Relaxed structures: I-42d AgAlS2(110) on Fd-3m Si(100)

3 cells of AgAlS2(110) on 8 of Si(100), with [1-10] along [011]; the film is strained by −0.4% and −4.8% in the plane and +2.4% along its normal. The learned potential PET-MAD placed the film on the substrate, for up to three pairs of terminations. DFT then relaxed up to 6 Å on each side of the interface, with the rest of the substrate held and the rest of the film rigid, and the same atoms of each slab alone.

The interface (27 Ag, 27 Al, 16 H, 54 S and 136 Si atoms), relaxed in r2SCAN+rVV10:
260
Lattice="-7.6806 0 0 -3.8403 -15.3612 0 0 0 56" pbc="T T F"
H -9.598 -13.702 6.927
H -5.758 -13.702 6.927
H -9.598 -9.861 6.927
H -5.758 -9.861 6.927
H -5.758 -6.021 6.927
H -1.918 -6.021 6.927
H -5.758 -2.181 6.927
H -1.918 -2.181 6.927
H -9.606 -11.671 8.077
H -5.766 -11.671 8.077
H -9.606 -7.83 8.077
H -5.766 -7.83 8.077
H -5.766 -3.99 8.077
H -1.926 -3.99 8.077
H -5.766 -0.15 8.077
H -1.926 -0.15 8.077
Si -9.601 -13.138 8.3
Si -5.761 -13.138 8.3
Si -9.601 -9.298 8.3
Si -5.761 -9.298 8.3
Si -5.761 -5.457 8.3
Si -1.92 -5.457 8.3
Si -5.761 -1.617 8.3
Si -1.92 -1.617 8.3
Si -7.682 -13.466 9.592
Si -3.842 -13.466 9.592
Si -7.682 -9.625 9.592
Si -3.842 -9.625 9.592
Si -7.682 -5.785 9.592
Si -3.842 -5.785 9.592
Si -7.682 -1.945 9.592
Si -3.842 -1.945 9.592
Si -7.68 -11.543 10.948
Si -3.84 -11.543 10.948
Si -7.68 -7.703 10.948
Si -3.84 -7.703 10.948
Si -7.68 -3.863 10.948
Si -3.84 -3.863 10.948
Si -7.68 -0.022 10.948
Si -3.84 -0.022 10.948
Si -9.601 -15.359 12.304
Si -5.761 -15.359 12.304
Si -9.601 -11.519 12.304
Si -5.761 -11.519 12.304
Si -5.761 -7.679 12.304
Si -1.921 -7.679 12.304
Si -5.761 -3.838 12.304
Si -1.921 -3.838 12.304
Si -9.601 -13.441 13.659
Si -5.76 -13.441 13.659
Si -9.601 -9.601 13.659
Si -5.76 -9.601 13.659
Si -5.76 -5.76 13.659
Si -1.92 -5.76 13.659
Si -5.76 -1.92 13.659
Si -1.92 -1.92 13.659
Si -7.681 -13.441 15.016
Si -3.84 -13.441 15.016
Si -7.681 -9.601 15.016
Si -3.84 -9.601 15.016
Si -7.681 -5.76 15.016
Si -3.84 -5.76 15.016
Si -7.681 -1.92 15.016
Si -3.84 -1.92 15.016
Si -7.681 -11.521 16.374
Si -3.84 -11.521 16.374
Si -7.681 -7.681 16.374
Si -3.84 -7.681 16.374
Si -7.681 -3.84 16.374
Si -3.84 -3.84 16.374
Si -3.84 0 16.374
Si 0 0 16.374
Si -9.601 -11.521 17.732
Si -5.76 -11.521 17.732
Si -5.76 -7.681 17.732
Si -1.92 -7.681 17.732
Si -5.76 -3.84 17.732
Si -1.92 -3.84 17.732
Si -5.76 0 17.732
Si -1.92 0 17.732
Si -9.601 -13.441 19.09
Si -5.76 -13.441 19.09
Si -9.601 -9.601 19.09
Si -5.76 -9.601 19.09
Si -5.76 -5.76 19.09
Si -1.92 -5.76 19.09
Si -5.76 -1.92 19.09
Si -1.92 -1.92 19.09
Si -7.681 -13.441 20.447
Si -3.84 -13.441 20.447
Si -7.681 -9.601 20.447
Si -3.84 -9.601 20.447
Si -7.681 -5.76 20.447
Si -3.84 -5.76 20.447
Si -7.681 -1.92 20.447
Si -3.84 -1.92 20.447
Si -7.681 -11.521 21.805
Si -3.84 -11.521 21.805
Si -7.681 -7.681 21.805
Si -3.84 -7.681 21.805
Si -7.681 -3.84 21.805
Si -3.84 -3.84 21.805
Si -3.84 0 21.805
Si 0 0 21.805
Si -9.601 -11.521 23.163
Si -5.76 -11.521 23.163
Si -5.76 -7.681 23.163
Si -1.92 -7.681 23.163
Si -5.76 -3.84 23.163
Si -1.92 -3.84 23.163
Si -5.76 0 23.163
Si -1.92 0 23.163
Si -9.601 -13.441 24.521
Si -5.76 -13.441 24.521
Si -9.601 -9.601 24.521
Si -5.76 -9.601 24.521
Si -5.76 -5.76 24.521
Si -1.92 -5.76 24.521
Si -5.76 -1.92 24.521
Si -1.92 -1.92 24.521
Si -7.666 -1.881 25.811
Si -7.68 -13.515 25.88
Si -3.831 -13.346 25.87
Si -7.686 -9.672 25.864
Si -3.827 -9.592 25.934
Si -7.692 -5.759 25.879
Si -3.853 -5.74 25.945
Si -3.854 -1.955 25.886
Si -11.496 -15.302 27.1
Si -7.588 -11.617 27.226
Si -7.768 -7.742 27.173
Si -7.674 -3.765 27.168
Si -3.842 -7.671 27.321
Si -3.925 -3.802 27.345
Si -3.883 -0.072 27.261
Si -3.801 -11.492 27.361
Si -5.698 -15.273 28.442
Si -5.871 -7.709 28.526
Si -1.899 -3.699 28.519
Si -9.453 -11.659 28.628
Si -5.86 -0.05 28.598
Si -5.755 -11.52 28.746
Si -9.586 -7.655 28.716
Si -5.888 -3.753 28.75
Si -6.572 -5.802 29.658
Si -8.934 -5.58 29.688
Si -1.44 -1.766 29.781
Si -9.169 -9.707 29.909
Si -9.521 -13.598 30.046
Si -5.663 -13.53 30.01
Si -6.069 -9.496 30
Si -6.679 -1.839 29.984
Al -7.493 -14.549 31.431
S -2.847 -1.404 31.421
Ag -3.781 -14.197 31.53
S -10.309 -10.595 31.626
S -6.313 -6.104 31.821
Ag -7.732 -9.679 31.889
S -6.174 -1.216 32.024
Al -4.693 -9.834 32.054
Al -8.455 -5.361 32.069
S -2.349 -6.934 32.287
S -6.074 -11.565 32.38
Ag -4.063 -5.262 32.534
Ag -10.005 -12.478 33.479
S -8.023 -14.108 33.646
S -8.365 -3.783 33.697
Al -6.496 -2.546 33.845
Ag -2.583 -2.019 33.84
S -4.566 -8.879 34.099
Ag -6.619 -7.417 34.057
S -4.392 -14.072 34.171
Al -6.25 -12.831 34.163
S -8.474 -9.071 34.335
Al -2.637 -7.8 34.289
S -4.584 -3.668 34.28
S -6.477 -1.347 35.788
Ag -8.277 -15.232 36.013
S -6.395 -11.561 35.987
S -2.644 -6.335 35.976
Ag -8.271 -4.841 35.981
Al -4.352 -15.315 36.061
Al -4.457 -5.032 36.079
S -9.951 -11.715 36.179
Al -8.217 -10.314 36.167
Ag -4.25 -10.24 36.202
S -6.256 -6.329 36.324
S -2.331 -1.26 36.272
S -4.278 -14.103 37.967
S -8.118 -8.982 37.967
S -4.278 -3.862 37.967
Al -10.178 -12.77 38.159
Ag -6.337 -12.677 38.153
Al -6.338 -7.65 38.159
Ag -2.497 -7.557 38.153
Al -2.498 -2.529 38.159
Ag -6.337 -2.436 38.153
S -8.396 -14.096 38.355
S -4.555 -8.976 38.355
S -8.396 -3.855 38.355
S -10.314 -11.533 40.029
S -6.474 -6.413 40.029
S -2.633 -1.292 40.029
Al -8.259 -15.331 40.227
Ag -4.413 -15.237 40.23
Al -4.419 -10.21 40.227
Ag -8.253 -10.117 40.23
Al -8.259 -5.09 40.227
Ag -4.413 -4.997 40.23
S -6.197 -11.544 40.418
S -2.356 -6.423 40.418
S -6.197 -1.303 40.418
S -8.118 -14.103 42.1
S -4.278 -8.982 42.1
S -8.118 -3.862 42.1
Al -6.338 -12.77 42.293
Ag -10.177 -12.677 42.286
Ag -6.337 -7.557 42.286
Al -2.498 -7.65 42.293
Al -6.338 -2.529 42.293
Ag -2.497 -2.436 42.286
S -4.555 -14.096 42.488
S -8.396 -8.976 42.488
S -4.555 -3.855 42.488
S -6.504 -11.611 44.235
S -2.664 -6.491 44.235
S -6.504 -1.371 44.235
Al -4.426 -15.357 44.333
Ag -8.289 -15.299 44.293
Al -8.266 -10.236 44.333
Ag -4.449 -10.178 44.293
Ag -8.289 -5.058 44.293
Al -4.426 -5.116 44.333
S -10.04 -11.565 44.549
S -6.2 -6.445 44.549
S -2.359 -1.324 44.549
S -4.346 -14.003 46.124
S -8.187 -8.882 46.124
S -4.346 -3.762 46.124
Al -10.14 -12.826 46.423
Al -6.3 -7.705 46.423
Al -2.46 -2.585 46.423
S -8.307 -14.119 46.549
S -4.467 -8.999 46.549
S -8.307 -3.879 46.549
Ag -6.301 -12.514 46.802
Ag -2.461 -7.394 46.802
Ag -6.301 -2.274 46.802
Al -4.584 -10.709 47.975
Ag -8.153 -10.506 47.974
Al -8.424 -5.588 47.975
Ag -4.313 -5.385 47.974
Al -4.584 -0.468 47.975
Ag -0.473 -0.265 47.974
S -10.335 -11.702 48.339
S -6.495 -6.582 48.339
S -2.655 -1.461 48.339
S -6.232 -11.46 49.098
S -2.392 -6.34 49.098
S -6.232 -1.22 49.098

The strained slab of I-42d AgAlS2(110) alone (27 Ag, 27 Al and 54 S atoms), relaxed in r2SCAN+rVV10:
108
Lattice="-7.6806 0 0 -3.8403 -15.3612 0 0 0 32" pbc="T T F"
S -10.293 -11.456 7.119
S -6.453 -6.345 7.125
S -2.612 -1.229 7.129
S -6.193 -11.697 7.868
S -2.353 -6.579 7.869
S -6.193 -1.457 7.87
Al -4.268 -10.682 8.232
Al -8.108 -5.566 8.235
Al -4.267 -0.447 8.237
Ag -8.374 -10.497 8.252
Ag -4.533 -5.38 8.254
Ag -0.695 -0.258 8.255
Ag -10.22 -12.516 9.404
Ag -6.379 -7.393 9.417
Ag -2.538 -2.268 9.425
S -8.22 -14.104 9.669
S -4.38 -8.986 9.673
S -8.221 -3.866 9.671
Al -6.382 -12.811 9.796
Al -2.543 -7.694 9.798
Al -6.383 -2.574 9.797
S -4.5 -13.996 10.097
S -8.342 -8.878 10.099
S -4.502 -3.758 10.098
S -6.482 -11.552 11.668
S -2.642 -6.432 11.668
S -6.483 -1.312 11.668
Ag -8.224 -15.289 11.937
Al -4.417 -15.348 11.896
Al -8.259 -10.229 11.897
Ag -4.38 -10.175 11.941
Ag -8.222 -5.052 11.939
Al -4.418 -5.109 11.897
S -10.011 -11.616 11.989
S -6.172 -6.493 11.991
S -2.332 -1.369 11.992
S -4.284 -14.095 13.745
S -8.125 -8.975 13.745
S -4.284 -3.854 13.745
Al -10.185 -12.762 13.938
Ag -6.343 -12.669 13.931
Al -6.344 -7.642 13.938
Ag -2.503 -7.549 13.931
Al -2.504 -2.522 13.938
Ag -6.343 -2.429 13.931
S -8.402 -14.089 14.133
S -4.562 -8.968 14.133
S -8.402 -3.848 14.133
S -10.32 -11.525 15.807
S -6.48 -6.405 15.807
S -2.64 -1.285 15.807
Al -8.265 -15.323 16.005
Ag -4.419 -15.23 16.008
Al -4.425 -10.203 16.005
Ag -8.26 -10.109 16.008
Al -8.265 -5.082 16.005
Ag -4.419 -4.989 16.008
S -6.203 -11.536 16.197
S -2.362 -6.416 16.197
S -6.203 -1.296 16.197
S -8.125 -14.095 17.878
S -4.284 -8.975 17.878
S -8.125 -3.854 17.878
Al -6.344 -12.762 18.071
Ag -10.183 -12.669 18.064
Al -2.504 -7.642 18.071
Ag -6.343 -7.549 18.064
Al -6.344 -2.522 18.071
Ag -2.503 -2.429 18.064
S -4.562 -14.089 18.267
S -8.402 -8.968 18.267
S -4.562 -3.848 18.267
S -6.511 -11.604 20.013
S -2.67 -6.483 20.013
S -6.511 -1.363 20.013
Ag -8.295 -15.291 20.072
Al -4.432 -15.349 20.112
Al -8.272 -10.229 20.112
Ag -4.455 -10.171 20.072
Ag -8.295 -5.05 20.072
Al -4.432 -5.108 20.112
S -10.046 -11.558 20.327
S -6.206 -6.437 20.327
S -2.366 -1.317 20.327
S -4.353 -13.995 21.902
S -8.193 -8.875 21.902
S -4.353 -3.754 21.902
Al -10.146 -12.818 22.201
Al -6.306 -7.698 22.201
Al -2.466 -2.577 22.201
S -8.314 -14.112 22.327
S -4.473 -8.991 22.327
S -8.314 -3.871 22.327
Ag -6.307 -12.507 22.581
Ag -2.467 -7.386 22.581
Ag -6.307 -2.266 22.581
Al -4.59 -10.701 23.753
Ag -8.16 -10.498 23.753
Al -8.431 -5.58 23.753
Ag -4.319 -5.378 23.753
Al -4.59 -0.46 23.753
Ag -0.479 -0.257 23.753
S -10.341 -11.695 24.118
S -6.501 -6.574 24.118
S -2.661 -1.454 24.118
S -6.238 -11.453 24.876
S -2.398 -6.332 24.876
S -6.238 -1.212 24.876
